Relaxed structures: AlIn

The In and Al atoms of AlIn were arranged in different patterns on the sites that they share. All patterns used one cell of 8 atoms, and the atoms and the lattice relaxed.

AlIn (Pmma), relaxed in GAM (VASP):
{"group": "Pmma", "cell": {"a": 4.993, "b": 3.08, "c": 5.311}, "sites": [["Al", "2e", 0.25, 0, 0.6565], ["In", "2f", 0.25, 0.5, 0.1755]]}

AlIn (Fdd2), unstable to distortion according to a learned potential, relaxed in PBEsol (VASP):
{"group": "Fdd2", "cell": {"a": 10.492, "b": 10.602, "c": 6.135}, "sites": [["Al", "16b", 0.1088, 0.0774, 0.9895], ["In", "16b", 0.1044, 0.3198, 0.753]]}

AlIn (Fdd2), unstable to distortion according to a learned potential, relaxed in GAM (VASP):
{"group": "Fdd2", "cell": {"a": 10.077, "b": 10.652, "c": 6.087}, "sites": [["Al", "16b", 0.1137, 0.0806, 0.9917], ["In", "16b", 0.1142, 0.3258, 0.7508]]}

AlIn (Pmmn), relaxed in PBEsol (VASP):
{"group": "Pmmn", "origin": 2, "cell": {"a": 3.058, "b": 4.154, "c": 7.028}, "sites": [["Al", "2a", 0.25, 0.25, 0.5655], ["In", "2b", 0.25, 0.75, 0.8593]]}

AlIn (Amm2), relaxed in PBEsol (VASP):
{"group": "Amm2", "cell": {"a": 5.086, "b": 3.118, "c": 5.383}, "sites": [["Al", "2b", 0.5, 0, 0.6604], ["In", "2a", 0, 0, 0.3247]]}

AlIn (Amm2), relaxed in GAM (VASP):
{"group": "Amm2", "cell": {"a": 5.009, "b": 3.08, "c": 5.316}, "sites": [["Al", "2a", 0, 0, 0.3401], ["In", "2b", 0.5, 0, 0.6748]]}
